Relaxed crystal structures

V3MoC (C2/m), relaxed in PBEsol:
{"group": "C2/m", "cell": {"a": 9.288, "b": 4.165, "c": 6.774, "beta": 112.65}, "sites": [["V", "4i", 0.1051, 0, 0.2109], ["V", "4i", 0.1376, 0, 0.6519], ["V", "4i", 0.3616, 0, 0.0602], ["Mo", "4i", 0.3817, 0, 0.5622], ["C", "4i", 0.128, 0, 0.9363]]}
